Relaxed structures from a DFT study of these cases:
- (benzene)(1,3-cyclohexadiene)ruthenium adsorbed on amorphous HfO2 with 6.7 OH per nm²
- the reaction O-H* + Ru(C6H6)(chd) → O-Ru(C6H6)(chd·H)* (Ru(C6H6)(chd) = (benzene)(1,3-cyclohexadiene)ruthenium) on amorphous HfO2 with 6.7 OH per nm²
- the reaction O-H* + Ru(C6H6)(chd) → O-Ru(chd)(C6H6·H)* (Ru(C6H6)(chd) = (benzene)(1,3-cyclohexadiene)ruthenium) on amorphous HfO2 with 6.7 OH per nm²
- the reaction Ru(C6H6)(chd) → Ru(C6H6)* + chd (Ru(C6H6)(chd) = (benzene)(1,3-cyclohexadiene)ruthenium) on amorphous HfO2 with 6.7 OH per nm²

They can include metastable forms and reference structures, such as a clean host or a free molecule. Learned potentials proposed many of the starting structures, and made any amorphous part.

A slab (C12H28Hf28O63Ru), relaxed in r2SCAN+rVV10 with the first 49 atoms held:
132
Lattice="11.0452 0 0 -0.3012 10.8186 0 0 0 35" pbc="T T F"
H 3.936 6.808 6
O 4.146 7.474 6.655
H 0.503 1.544 7.021
H 2.618 3.776 7.006
O 1.034 0.885 7.479
O 1.971 3.436 7.627
H 6.892 8.544 7.691
O 1.544 9.102 7.87
O 9.528 8.735 8.066
Hf 3.057 7.979 8.209
H 4.377 10.627 8.22
O 2.018 6.307 8.3
O 4.565 9.685 8.312
O 6.901 8.256 8.61
Hf -0.088 9.996 8.558
O 10.165 4.413 8.75
Hf 2.333 1.742 8.914
O 4.261 1.958 8.916
Hf 1.026 4.792 8.981
H 6.879 6.044 8.958
O 9.872 0.572 9.287
O 6.962 5.309 9.578
O 7.57 2.533 9.751
Hf 8.725 8.243 9.782
O 1.72 0.124 9.932
Hf 5.617 9.168 10.042
O 1.548 3.061 10.13
Hf 8.717 4.309 10.109
O 3.958 7.954 10.117
Hf 5.618 2.347 10.356
O 9.403 6.454 10.39
O 10.53 9.066 10.431
O 5.564 0.263 10.567
Hf 8.797 1.012 10.78
O 7.66 9.826 10.836
O 0.983 5.385 10.872
O 5.046 4.194 10.951
O 6.887 7.56 10.973
O 9.74 2.813 11.216
Hf 6.206 5.764 11.69
O 1.466 8.172 11.661
Hf 0.732 10.249 11.7
Hf -0.152 6.857 11.828
Hf 0.517 3.438 11.92
O 7.726 4.499 11.956
O 4.279 2.08 12.061
O 6.846 1.814 12.203
Hf 3.387 7.977 12.179
O 5.192 9.052 12.168
O 9.961 0.163 12.259
O 0.983 1.479 12.34
O 4.174 6.114 12.331
O 2.794 10.177 12.547
Hf 5.157 0.3 12.635
O 10.296 5.04 12.595
Hf 4.03 4.001 12.773
O 9.403 8.091 12.795
Hf 7.38 8.697 12.751
O 2.088 3.889 13.156
O 6.731 6.885 13.471
O 6.692 10.459 13.5
Hf 7.484 3.127 13.603
O 5.78 4.25 13.605
O 0.449 9.902 13.729
O 0.392 6.874 13.916
Hf 10.786 1.06 13.987
O -0.072 3.153 14.216
O 3.022 8.113 14.241
O 8.858 1.724 14.252
O 4.43 0.141 14.527
Hf 10.231 5.156 14.58
O 8.285 4.702 14.799
Hf 10.156 8.597 14.752
O 7.938 8.758 14.846
Hf 2.247 10.084 14.76
H 5.798 4.857 14.924
O 3.221 5.209 15.019
O 1.566 1.222 15.069
O 6.56 1.871 15.088
Hf 1.864 3.318 15.147
Hf 7.914 0.139 15.154
O 3.896 2.854 15.249
Hf 7.426 6.682 15.378
Hf 1.939 6.799 15.365
O 9.628 10.519 15.392
O 9.467 6.838 15.625
O 0.766 5.048 15.799
O 5.887 5.29 15.848
O 0.991 8.612 15.863
Hf 4.92 1.335 16.074
H 9.929 3.077 16.501
O 3.108 10.688 16.705
O 6.234 10.717 16.715
Hf 4.183 4.674 16.806
O 6.676 7.599 16.994
H 6.13 9.798 17.022
H 7.546 3.722 17.132
O 2.359 3.552 17.226
O 2.939 6.449 17.184
H 2.503 10.756 17.449
C 9.519 2.827 17.473
O 5.029 2.809 17.594
H 1.642 4.05 17.64
H 6.078 7.084 17.56
C 8.183 3.18 17.823
H -0.179 6.579 17.755
H 3.158 6.943 17.978
H 5.741 2.829 18.245
H 0.299 2.126 18.357
C 10.275 2.231 18.534
O 4.946 5.552 18.47
H 8.507 7 18.46
C 10.509 6.186 18.697
H 9.714 0.174 18.806
H 5.674 5.158 18.957
Ru 9.529 4.188 19.124
C 9.174 6.422 19.092
C 7.855 2.837 19.181
H 1.341 5.232 19.219
H 7.52 0.712 19.32
C 9.66 1.121 19.363
C 0.314 5.407 19.516
H 6.942 3.267 19.602
C 8.209 1.465 19.724
H 10.257 0.977 20.267
C 8.696 5.859 20.297
H 7.659 5.997 20.579
H 8.071 1.463 20.808
C 10.891 4.881 20.752
C 9.56 5.104 21.144
H 0.499 4.274 21.364
H 9.181 4.672 22.061

A slab (C12H28Hf28O63Ru), relaxed in r2SCAN+rVV10 with the first 49 atoms held:
132
Lattice="11.0452 0 0 -0.3012 10.8186 0 0 0 35" pbc="T T F"
H 3.936 6.808 6
O 4.146 7.474 6.655
H 0.503 1.544 7.021
H 2.618 3.776 7.006
O 1.034 0.885 7.479
O 1.971 3.436 7.627
H 6.892 8.544 7.691
O 1.544 9.102 7.87
O 9.528 8.735 8.066
Hf 3.057 7.979 8.209
H 4.377 10.627 8.22
O 2.018 6.307 8.3
O 4.565 9.685 8.312
O 6.901 8.256 8.61
Hf -0.088 9.996 8.558
O 10.165 4.413 8.75
Hf 2.333 1.742 8.914
O 4.261 1.958 8.916
Hf 1.026 4.792 8.981
H 6.879 6.044 8.958
O 9.872 0.572 9.287
O 6.962 5.309 9.578
O 7.57 2.533 9.751
Hf 8.725 8.243 9.782
O 1.72 0.124 9.932
Hf 5.617 9.168 10.042
O 1.548 3.061 10.13
Hf 8.717 4.309 10.109
O 3.958 7.954 10.117
Hf 5.618 2.347 10.356
O 9.403 6.454 10.39
O 10.53 9.066 10.431
O 5.564 0.263 10.567
Hf 8.797 1.012 10.78
O 7.66 9.826 10.836
O 0.983 5.385 10.872
O 5.046 4.194 10.951
O 6.887 7.56 10.973
O 9.74 2.813 11.216
Hf 6.206 5.764 11.69
O 1.466 8.172 11.661
Hf 0.732 10.249 11.7
Hf -0.152 6.857 11.828
Hf 0.517 3.438 11.92
O 7.726 4.499 11.956
O 4.279 2.08 12.061
O 6.846 1.814 12.203
Hf 3.387 7.977 12.179
O 5.192 9.052 12.168
O 9.964 0.163 12.257
O 0.984 1.479 12.34
O 4.173 6.113 12.33
O 2.794 10.178 12.548
Hf 5.159 0.3 12.635
O 10.295 5.04 12.595
Hf 4.029 4.001 12.773
O 9.403 8.092 12.796
Hf 7.379 8.694 12.754
O 2.088 3.887 13.157
O 6.73 6.884 13.473
O 6.692 10.458 13.502
Hf 7.483 3.127 13.603
O 5.779 4.249 13.607
O 0.449 9.902 13.728
O 0.394 6.873 13.913
Hf 10.786 1.06 13.985
O 8.857 1.722 14.246
O -0.072 3.154 14.216
O 3.023 8.113 14.241
O 4.43 0.142 14.527
Hf 10.233 5.155 14.579
O 8.287 4.698 14.806
Hf 10.156 8.598 14.75
Hf 2.246 10.087 14.759
H 5.794 4.86 14.927
O 7.935 8.756 14.852
O 3.215 5.205 15.021
O 1.566 1.223 15.068
O 6.559 1.87 15.087
Hf 7.915 0.14 15.156
Hf 1.863 3.322 15.15
O 3.895 2.855 15.256
Hf 7.431 6.677 15.384
Hf 1.938 6.802 15.362
O 9.627 10.519 15.389
O 9.472 6.837 15.619
O 0.765 5.049 15.802
O 5.884 5.291 15.851
O 0.992 8.614 15.86
Hf 4.918 1.334 16.074
H 9.935 3.001 16.449
O 3.108 10.687 16.705
O 6.231 10.716 16.714
Hf 4.182 4.671 16.807
O 6.729 7.561 17.033
H 6.131 9.803 17.035
O 2.364 3.544 17.233
H 7.569 3.613 17.153
O 2.956 6.462 17.172
C 9.541 2.688 17.409
H 2.502 10.755 17.449
O 5.035 2.806 17.598
H 6.131 7.049 17.6
H 1.648 4.018 17.676
C 8.212 3.024 17.8
H 9.561 6.758 17.986
H 3.169 6.94 17.977
H 0.33 1.93 18.221
H 5.758 2.815 18.236
H 0.81 5.832 18.271
C 10.31 2.028 18.421
O 4.917 5.532 18.493
H 9.407 10.788 18.557
C 9.796 6.158 18.856
H 5.568 5.092 19.043
C 0.055 5.634 19.022
C 7.907 2.614 19.146
Ru 9.583 3.948 19.132
H 7.55 0.489 19.23
C 9.697 0.872 19.186
C 8.268 1.22 19.624
H 7.004 3.028 19.605
H 7.816 6.332 19.722
C 8.812 5.923 19.848
H 10.32 0.645 20.055
C 0.342 4.79 20.117
H 1.318 4.325 20.196
H 8.182 1.188 20.713
C 9.117 5.102 20.959
C 10.4 4.52 21.104
H 8.342 4.868 21.679
H 10.619 3.872 21.942

A slab (C12H28Hf28O63Ru), relaxed in r2SCAN+rVV10 with the first 49 atoms held:
132
Lattice="11.0452 0 0 -0.3012 10.8186 0 0 0 35" pbc="T T F"
H 3.936 6.808 6
O 4.146 7.474 6.655
H 0.503 1.544 7.021
H 2.618 3.776 7.006
O 1.034 0.885 7.479
O 1.971 3.436 7.627
H 6.892 8.544 7.691
O 1.544 9.102 7.87
O 9.528 8.735 8.066
Hf 3.057 7.979 8.209
H 4.377 10.627 8.22
O 2.018 6.307 8.3
O 4.565 9.685 8.312
O 6.901 8.256 8.61
Hf -0.088 9.996 8.558
O 10.165 4.413 8.75
Hf 2.333 1.742 8.914
O 4.261 1.958 8.916
Hf 1.026 4.792 8.981
H 6.879 6.044 8.958
O 9.872 0.572 9.287
O 6.962 5.309 9.578
O 7.57 2.533 9.751
Hf 8.725 8.243 9.782
O 1.72 0.124 9.932
Hf 5.617 9.168 10.042
O 1.548 3.061 10.13
Hf 8.717 4.309 10.109
O 3.958 7.954 10.117
Hf 5.618 2.347 10.356
O 9.403 6.454 10.39
O 10.53 9.066 10.431
O 5.564 0.263 10.567
Hf 8.797 1.012 10.78
O 7.66 9.826 10.836
O 0.983 5.385 10.872
O 5.046 4.194 10.951
O 6.887 7.56 10.973
O 9.74 2.813 11.216
Hf 6.206 5.764 11.69
O 1.466 8.172 11.661
Hf 0.732 10.249 11.7
Hf -0.152 6.857 11.828
Hf 0.517 3.438 11.92
O 7.726 4.499 11.956
O 4.279 2.08 12.061
O 6.846 1.814 12.203
Hf 3.387 7.977 12.179
O 5.192 9.052 12.168
O 9.961 0.163 12.259
O 0.983 1.479 12.34
O 4.174 6.114 12.33
O 2.794 10.178 12.547
Hf 5.157 0.3 12.635
O 10.296 5.04 12.595
Hf 4.03 4 12.774
O 9.404 8.091 12.795
Hf 7.381 8.697 12.751
O 2.088 3.891 13.155
O 6.732 6.885 13.471
O 6.692 10.459 13.5
Hf 7.485 3.127 13.603
O 5.781 4.251 13.605
O 0.449 9.902 13.729
O 0.391 6.874 13.916
Hf 10.786 1.06 13.987
O -0.072 3.153 14.215
O 3.022 8.113 14.241
O 8.858 1.724 14.252
O 4.431 0.139 14.527
Hf 10.231 5.156 14.58
O 8.285 4.702 14.799
Hf 10.156 8.597 14.752
O 7.938 8.759 14.847
Hf 2.247 10.085 14.76
H 5.798 4.858 14.924
O 3.221 5.21 15.019
O 1.567 1.222 15.067
O 6.559 1.871 15.087
Hf 1.864 3.319 15.146
Hf 7.914 0.139 15.155
O 3.896 2.854 15.244
Hf 7.427 6.681 15.379
Hf 1.939 6.799 15.365
O 9.628 10.519 15.392
O 9.467 6.838 15.626
O 0.766 5.048 15.799
O 5.887 5.29 15.848
O 0.991 8.612 15.863
Hf 4.918 1.337 16.072
H 9.919 3.085 16.494
O 3.107 10.69 16.705
O 6.233 10.719 16.715
Hf 4.182 4.676 16.805
O 6.678 7.598 16.995
H 6.13 9.801 17.024
H 7.534 3.714 17.136
O 2.36 3.551 17.224
O 2.937 6.449 17.184
H 2.5 10.764 17.447
C 9.513 2.827 17.466
O 5.026 2.81 17.592
H 1.643 4.051 17.637
H 6.08 7.083 17.561
C 8.176 3.172 17.822
H -0.149 6.552 17.766
H 3.153 6.942 17.979
H 5.737 2.828 18.244
H 0.299 2.133 18.345
H 8.528 6.991 18.433
C 10.274 2.23 18.522
O 4.944 5.553 18.471
C 10.521 6.165 18.704
H 9.714 0.17 18.774
H 5.668 5.155 18.961
Ru 9.522 4.179 19.121
C 9.181 6.411 19.076
C 7.856 2.822 19.18
H 7.525 0.696 19.324
C 9.666 1.11 19.343
H 1.336 5.191 19.254
C 0.307 5.38 19.537
H 6.943 3.248 19.608
C 8.218 1.451 19.72
H 10.27 0.954 20.24
C 8.68 5.855 20.276
H 7.64 6 20.54
H 8.093 1.45 20.805
C 10.861 4.861 20.767
C 9.526 5.097 21.138
H 0.454 4.248 21.39
H 9.129 4.667 22.047

A slab (C12H28Hf28O63Ru), relaxed in r2SCAN+rVV10 with the first 49 atoms held:
132
Lattice="11.0452 0 0 -0.3012 10.8186 0 0 0 35" pbc="T T F"
H 3.936 6.808 6
O 4.146 7.474 6.655
H 0.503 1.544 7.021
H 2.618 3.776 7.006
O 1.034 0.885 7.479
O 1.971 3.436 7.627
H 6.892 8.544 7.691
O 1.544 9.102 7.87
O 9.528 8.735 8.066
Hf 3.057 7.979 8.209
H 4.377 10.627 8.22
O 2.018 6.307 8.3
O 4.565 9.685 8.312
O 6.901 8.256 8.61
Hf -0.088 9.996 8.558
O 10.165 4.413 8.75
Hf 2.333 1.742 8.914
O 4.261 1.958 8.916
Hf 1.026 4.792 8.981
H 6.879 6.044 8.958
O 9.872 0.572 9.287
O 6.962 5.309 9.578
O 7.57 2.533 9.751
Hf 8.725 8.243 9.782
O 1.72 0.124 9.932
Hf 5.617 9.168 10.042
O 1.548 3.061 10.13
Hf 8.717 4.309 10.109
O 3.958 7.954 10.117
Hf 5.618 2.347 10.356
O 9.403 6.454 10.39
O 10.53 9.066 10.431
O 5.564 0.263 10.567
Hf 8.797 1.012 10.78
O 7.66 9.826 10.836
O 0.983 5.385 10.872
O 5.046 4.194 10.951
O 6.887 7.56 10.973
O 9.74 2.813 11.216
Hf 6.206 5.764 11.69
O 1.466 8.172 11.661
Hf 0.732 10.249 11.7
Hf -0.152 6.857 11.828
Hf 0.517 3.438 11.92
O 7.726 4.499 11.956
O 4.279 2.08 12.061
O 6.846 1.814 12.203
Hf 3.387 7.977 12.179
O 5.192 9.052 12.168
O 9.954 0.161 12.266
O 0.977 1.478 12.339
O 4.176 6.114 12.331
O 2.795 10.173 12.546
Hf 5.157 0.302 12.637
O 10.302 5.039 12.604
Hf 7.395 8.708 12.738
Hf 4.024 4.003 12.766
O 9.413 8.092 12.784
O 2.086 3.871 13.159
O 6.753 6.885 13.468
O 6.693 10.461 13.487
Hf 7.476 3.13 13.614
O 5.768 4.254 13.611
O 0.454 9.902 13.729
O 0.395 6.871 13.925
Hf 10.791 1.064 13.994
O -0.072 3.158 14.24
O 3.026 8.1 14.242
O 8.863 1.734 14.256
O 4.427 0.147 14.525
Hf 10.217 5.157 14.591
Hf 10.165 8.598 14.75
O 8.269 4.711 14.785
O 7.966 8.778 14.821
Hf 2.253 10.082 14.759
H 5.769 4.909 14.908
O 3.206 5.175 15.02
Hf 7.922 0.139 15.138
O 1.575 1.22 15.068
O 6.562 1.866 15.088
Hf 1.855 3.322 15.161
O 3.893 2.84 15.306
Hf 7.398 6.721 15.366
Hf 1.942 6.791 15.376
O 9.639 10.526 15.397
O 9.44 6.853 15.615
O 0.747 5.063 15.829
O 5.851 5.342 15.835
O 1.004 8.604 15.867
Hf 4.945 1.299 16.105
O 3.124 10.65 16.705
O 6.249 10.679 16.688
Hf 4.197 4.582 16.79
O 6.365 7.808 16.756
H 5.456 7.515 16.884
H 6.157 9.723 16.905
H 7.897 3.179 17.081
O 2.327 3.578 17.246
O 3.084 6.468 17.154
H 7.952 5.413 17.461
H 2.535 10.686 17.464
O 5.027 2.754 17.591
H 1.654 4.147 17.638
H 9.385 2.883 17.972
C 8.408 3.388 18.026
H 9.612 5.225 17.995
H 3.018 6.807 18.051
C 8.583 4.9 18.202
H 5.604 2.911 18.381
O 5.086 5.254 18.54
H 5.489 6.129 18.51
H 7.237 1.814 19.041
C 7.605 2.831 19.19
C 8.106 5.348 19.566
H 8.133 6.425 19.726
H 2.831 2.764 19.781
Ru 6.329 4.284 20.067
H 2.024 5.065 20.219
C 3.411 3.431 20.41
C 8.009 3.145 20.537
C 2.963 4.72 20.636
C 8.297 4.526 20.731
H 4.861 1.909 20.873
C 4.623 2.964 20.956
H 8.034 2.428 21.351
C 3.75 5.573 21.433
H 3.43 6.597 21.599
H 8.52 4.925 21.715
C 5.376 3.786 21.867
C 4.905 5.127 22.052
H 6.035 3.338 22.605
H 5.433 5.783 22.734

A slab (C12H28Hf28O63Ru), relaxed in r2SCAN+rVV10 with the first 49 atoms held:
132
Lattice="11.0452 0 0 -0.3012 10.8186 0 0 0 35" pbc="T T F"
H 3.936 6.808 6
O 4.146 7.474 6.655
H 0.503 1.544 7.021
H 2.618 3.776 7.006
O 1.034 0.885 7.479
O 1.971 3.436 7.627
H 6.892 8.544 7.691
O 1.544 9.102 7.87
O 9.528 8.735 8.066
Hf 3.057 7.979 8.209
H 4.377 10.627 8.22
O 2.018 6.307 8.3
O 4.565 9.685 8.312
O 6.901 8.256 8.61
Hf -0.088 9.996 8.558
O 10.165 4.413 8.75
Hf 2.333 1.742 8.914
O 4.261 1.958 8.916
Hf 1.026 4.792 8.981
H 6.879 6.044 8.958
O 9.872 0.572 9.287
O 6.962 5.309 9.578
O 7.57 2.533 9.751
Hf 8.725 8.243 9.782
O 1.72 0.124 9.932
Hf 5.617 9.168 10.042
O 1.548 3.061 10.13
Hf 8.717 4.309 10.109
O 3.958 7.954 10.117
Hf 5.618 2.347 10.356
O 9.403 6.454 10.39
O 10.53 9.066 10.431
O 5.564 0.263 10.567
Hf 8.797 1.012 10.78
O 7.66 9.826 10.836
O 0.983 5.385 10.872
O 5.046 4.194 10.951
O 6.887 7.56 10.973
O 9.74 2.813 11.216
Hf 6.206 5.764 11.69
O 1.466 8.172 11.661
Hf 0.732 10.249 11.7
Hf -0.152 6.857 11.828
Hf 0.517 3.438 11.92
O 7.726 4.499 11.956
O 4.279 2.08 12.061
O 6.846 1.814 12.203
Hf 3.387 7.977 12.179
O 5.192 9.052 12.168
O 9.963 0.164 12.256
O 0.986 1.482 12.342
O 4.175 6.114 12.332
O 2.793 10.178 12.546
Hf 5.157 0.3 12.634
O 10.296 5.039 12.594
Hf 7.382 8.698 12.748
Hf 4.032 3.994 12.786
O 9.405 8.092 12.794
O 2.083 3.9 13.156
O 6.738 6.888 13.469
O 6.692 10.46 13.497
Hf 7.489 3.13 13.602
O 5.79 4.26 13.602
O 0.449 9.905 13.728
O 0.392 6.874 13.919
Hf 10.786 1.06 13.983
O -0.077 3.153 14.225
O 3.013 8.115 14.244
O 8.859 1.721 14.255
O 4.431 0.138 14.523
Hf 10.233 5.157 14.579
O 8.295 4.693 14.818
Hf 10.157 8.596 14.752
O 7.94 8.764 14.845
Hf 2.248 10.084 14.757
H 5.814 4.868 14.912
O 3.214 5.227 15.016
O 1.557 1.227 15.077
O 6.562 1.875 15.082
Hf 1.862 3.322 15.143
Hf 7.906 0.138 15.155
O 3.897 2.858 15.185
Hf 7.431 6.698 15.381
Hf 1.926 6.806 15.377
O 9.628 10.519 15.392
O 9.471 6.838 15.625
O 0.754 5.039 15.819
O 5.896 5.309 15.835
O 0.989 8.627 15.862
Hf 4.911 1.355 16.055
H 9.586 2.813 16.673
O 3.103 10.71 16.701
O 6.204 10.716 16.694
Hf 4.197 4.709 16.791
O 6.685 7.605 16.995
H 6.093 9.799 17.004
O 2.412 3.547 17.204
O 2.943 6.468 17.175
H 2.496 10.784 17.443
C 9.072 2.54 17.588
O 5.065 2.846 17.56
H 6.101 7.098 17.581
H 9.968 0.564 17.704
H 1.746 4.072 17.665
H 8.1 4.472 17.783
H 3.121 6.911 18.008
C 9.293 1.267 18.179
H 5.823 2.892 18.155
C 8.224 3.488 18.22
O 4.916 5.586 18.471
H 0.326 4.852 18.596
H 5.534 5.138 19.051
H 1.521 2.694 19.296
C 8.611 0.919 19.371
C 7.588 3.167 19.442
C 0.148 4.436 19.589
Ru 9.747 2.84 19.69
H 8.465 10.766 19.823
C 0.791 3.196 19.921
C 7.798 1.874 20.017
H 7 3.904 19.975
H 10.268 6.234 20.277
C -0.083 5.483 20.662
H 0.856 6.009 20.875
H 7.348 1.638 20.973
C 0.281 2.591 21.104
H 0.598 1.602 21.417
C 10.273 3.328 21.732
C 10.401 4.825 21.929
H 9.418 5.237 22.171
H 9.731 2.808 22.519
H -0.003 5.032 22.796

A slab (C12H28Hf28O63Ru), relaxed in r2SCAN+rVV10 with the first 49 atoms held:
132
Lattice="11.0452 0 0 -0.3012 10.8186 0 0 0 35" pbc="T T F"
H 3.936 6.808 6
O 4.146 7.474 6.655
H 0.503 1.544 7.021
H 2.618 3.776 7.006
O 1.034 0.885 7.479
O 1.971 3.436 7.627
H 6.892 8.544 7.691
O 1.544 9.102 7.87
O 9.528 8.735 8.066
Hf 3.057 7.979 8.209
H 4.377 10.627 8.22
O 2.018 6.307 8.3
O 4.565 9.685 8.312
O 6.901 8.256 8.61
Hf -0.088 9.996 8.558
O 10.165 4.413 8.75
Hf 2.333 1.742 8.914
O 4.261 1.958 8.916
Hf 1.026 4.792 8.981
H 6.879 6.044 8.958
O 9.872 0.572 9.287
O 6.962 5.309 9.578
O 7.57 2.533 9.751
Hf 8.725 8.243 9.782
O 1.72 0.124 9.932
Hf 5.617 9.168 10.042
O 1.548 3.061 10.13
Hf 8.717 4.309 10.109
O 3.958 7.954 10.117
Hf 5.618 2.347 10.356
O 9.403 6.454 10.39
O 10.53 9.066 10.431
O 5.564 0.263 10.567
Hf 8.797 1.012 10.78
O 7.66 9.826 10.836
O 0.983 5.385 10.872
O 5.046 4.194 10.951
O 6.887 7.56 10.973
O 9.74 2.813 11.216
Hf 6.206 5.764 11.69
O 1.466 8.172 11.661
Hf 0.732 10.249 11.7
Hf -0.152 6.857 11.828
Hf 0.517 3.438 11.92
O 7.726 4.499 11.956
O 4.279 2.08 12.061
O 6.846 1.814 12.203
Hf 3.387 7.977 12.179
O 5.192 9.052 12.168
O 9.956 0.167 12.262
O 0.982 1.479 12.341
O 4.173 6.113 12.329
O 2.796 10.176 12.546
Hf 5.157 0.302 12.635
O 10.298 5.039 12.597
Hf 7.379 8.694 12.749
Hf 4.026 4.003 12.77
O 9.403 8.092 12.788
O 2.087 3.88 13.16
O 6.732 6.885 13.469
O 6.69 10.458 13.497
Hf 7.481 3.127 13.609
O 5.775 4.241 13.607
O 0.451 9.905 13.725
O 0.391 6.874 13.916
Hf 10.784 1.064 13.987
O -0.073 3.154 14.223
O 3.019 8.112 14.241
O 8.856 1.725 14.276
O 4.424 0.155 14.526
Hf 10.227 5.149 14.582
Hf 10.159 8.587 14.742
O 8.28 4.703 14.794
O 7.94 8.758 14.842
Hf 2.25 10.078 14.754
H 5.797 4.871 14.916
O 3.213 5.209 15.016
O 1.556 1.222 15.083
O 6.554 1.861 15.089
Hf 7.911 0.126 15.152
Hf 1.862 3.328 15.157
O 3.888 2.852 15.271
Hf 7.428 6.687 15.383
Hf 1.933 6.8 15.377
O 9.63 10.511 15.381
O 9.469 6.836 15.618
O 0.765 5.053 15.806
O 5.883 5.313 15.835
O 0.992 8.624 15.857
Hf 4.915 1.334 16.082
O 3.116 10.674 16.706
O 6.233 10.708 16.714
Hf 4.197 4.688 16.803
H 10.179 3.386 16.912
O 6.694 7.611 16.997
H 6.131 9.789 17.022
H 0.45 0.355 17.127
H 7.94 2.288 17.069
O 2.374 3.572 17.242
O 2.961 6.468 17.171
H 2.544 10.657 17.48
O 5.08 2.834 17.586
H 6.118 7.099 17.587
H 1.685 4.1 17.665
C 8.418 2.741 17.93
C 9.656 3.458 17.866
H 9.368 5.592 18.03
H 3.156 6.929 17.99
H 9.292 9.79 17.96
C 0.199 0.365 18.179
H 5.83 2.925 18.183
O 4.935 5.556 18.479
C 9.828 4.772 18.599
C 9.847 10.417 18.647
H 1.74 1.804 18.697
H 10.893 5.021 18.654
H 5.605 5.152 19.034
C 0.936 1.184 19.077
Ru 9.824 1.753 19.187
C 7.892 2.62 19.255
H 7.046 1.976 19.485
C 9.224 4.666 20.005
C 9.479 10.476 20.01
H 8.417 5.401 20.134
C 8.696 3.266 20.25
C 0.554 1.271 20.43
H 8.626 9.911 20.366
H 9.973 4.902 20.764
C 10.476 0.519 20.887
H 1.081 1.93 21.107
H 8.444 3.044 21.285
H 10.146 0.623 21.912

A slab (C12H28Hf28O63Ru), relaxed in r2SCAN+rVV10 with the first 49 atoms held:
132
Lattice="11.0452 0 0 -0.3012 10.8186 0 0 0 35" pbc="T T F"
H 3.936 6.808 6
O 4.146 7.474 6.655
H 0.503 1.544 7.021
H 2.618 3.776 7.005
O 1.034 0.885 7.479
O 1.971 3.436 7.627
H 6.892 8.544 7.691
O 1.544 9.102 7.87
O 9.528 8.735 8.066
Hf 3.057 7.979 8.209
H 4.377 10.627 8.22
O 2.018 6.307 8.3
O 4.565 9.685 8.312
O 6.901 8.256 8.61
Hf -0.088 9.996 8.558
O 10.165 4.413 8.75
Hf 2.333 1.742 8.914
O 4.261 1.958 8.916
Hf 1.026 4.792 8.981
H 6.879 6.044 8.958
O 9.872 0.572 9.287
O 6.962 5.309 9.578
O 7.57 2.533 9.751
Hf 8.725 8.243 9.782
O 1.72 0.124 9.932
Hf 5.617 9.168 10.042
O 1.548 3.061 10.13
Hf 8.717 4.309 10.109
O 3.958 7.954 10.117
Hf 5.618 2.347 10.356
O 9.403 6.454 10.39
O 10.53 9.066 10.431
O 5.564 0.263 10.567
Hf 8.797 1.012 10.78
O 7.66 9.826 10.836
O 0.983 5.385 10.872
O 5.046 4.194 10.951
O 6.887 7.56 10.973
O 9.74 2.813 11.216
Hf 6.206 5.764 11.69
O 1.466 8.172 11.661
Hf 0.732 10.249 11.7
Hf -0.152 6.857 11.828
Hf 0.517 3.438 11.92
O 7.726 4.499 11.956
O 4.279 2.08 12.061
O 6.846 1.814 12.203
Hf 3.387 7.977 12.179
O 5.192 9.052 12.168
O 9.955 0.165 12.267
O 0.98 1.476 12.341
O 4.174 6.112 12.33
Hf 5.14 0.3 12.645
O 10.295 5.036 12.594
O 2.804 10.179 12.55
Hf 7.386 8.693 12.738
Hf 4.026 4.003 12.774
O 9.411 8.09 12.795
O 2.087 3.871 13.154
O 6.736 6.882 13.459
O 6.693 10.459 13.471
Hf 7.485 3.126 13.594
O 5.78 4.238 13.609
O 0.459 9.909 13.73
O 0.403 6.864 13.913
Hf 10.795 1.062 13.996
O -0.067 3.154 14.233
O 3.034 8.114 14.241
O 8.863 1.729 14.27
O 4.437 0.208 14.536
Hf 10.238 5.153 14.58
O 8.291 4.691 14.821
Hf 10.182 8.595 14.757
O 7.934 8.757 14.836
Hf 2.281 10.104 14.751
H 5.793 4.888 14.909
O 3.212 5.173 15.011
Hf 7.906 0.118 15.121
O 1.572 1.223 15.078
O 6.585 1.876 15.123
Hf 1.875 3.327 15.161
O 3.899 2.84 15.288
Hf 7.436 6.702 15.368
Hf 1.956 6.794 15.37
O 9.625 10.515 15.402
O 9.473 6.838 15.617
O 0.754 5.049 15.824
O 5.88 5.333 15.827
O 0.996 8.61 15.858
Hf 4.959 1.383 16.163
H 8.071 2.82 16.601
O 3.152 10.632 16.682
O 6.26 10.666 16.696
Hf 4.224 4.63 16.818
O 6.728 7.571 17.028
H 6.149 9.737 16.97
O 2.961 6.449 17.158
O 2.342 3.594 17.255
H 2.579 10.584 17.451
O 5.096 2.85 17.639
H 1.675 4.212 17.577
H 7.542 5.005 17.605
H 6.101 7.068 17.575
C 8.167 2.925 17.674
H 3.205 6.906 17.966
H 8.706 0.861 18.053
C 7.871 4.2 18.245
C 8.486 1.833 18.477
O 4.912 5.603 18.474
H 3.737 1.272 18.562
H 5.444 5.058 19.065
Ru 6.491 2.707 19.261
H 3.418 3.78 19.478
C 3.849 0.965 19.601
C 7.946 4.4 19.626
H 3.195 10.75 19.679
C 8.41 1.993 19.889
H 5.837 0.068 20.049
H 1.964 1.925 20.026
H 7.743 5.376 20.048
C 5.296 1.011 20.052
C 2.978 1.901 20.432
C 3.574 3.304 20.445
H 8.563 1.14 20.539
C 8.194 3.282 20.46
C 5.043 3.252 20.816
C 5.647 1.976 21.032
H 3.058 3.931 21.18
H 5.403 4.074 21.431
H 2.922 1.524 21.459
H 8.171 3.396 21.537
H 6.396 1.794 21.796
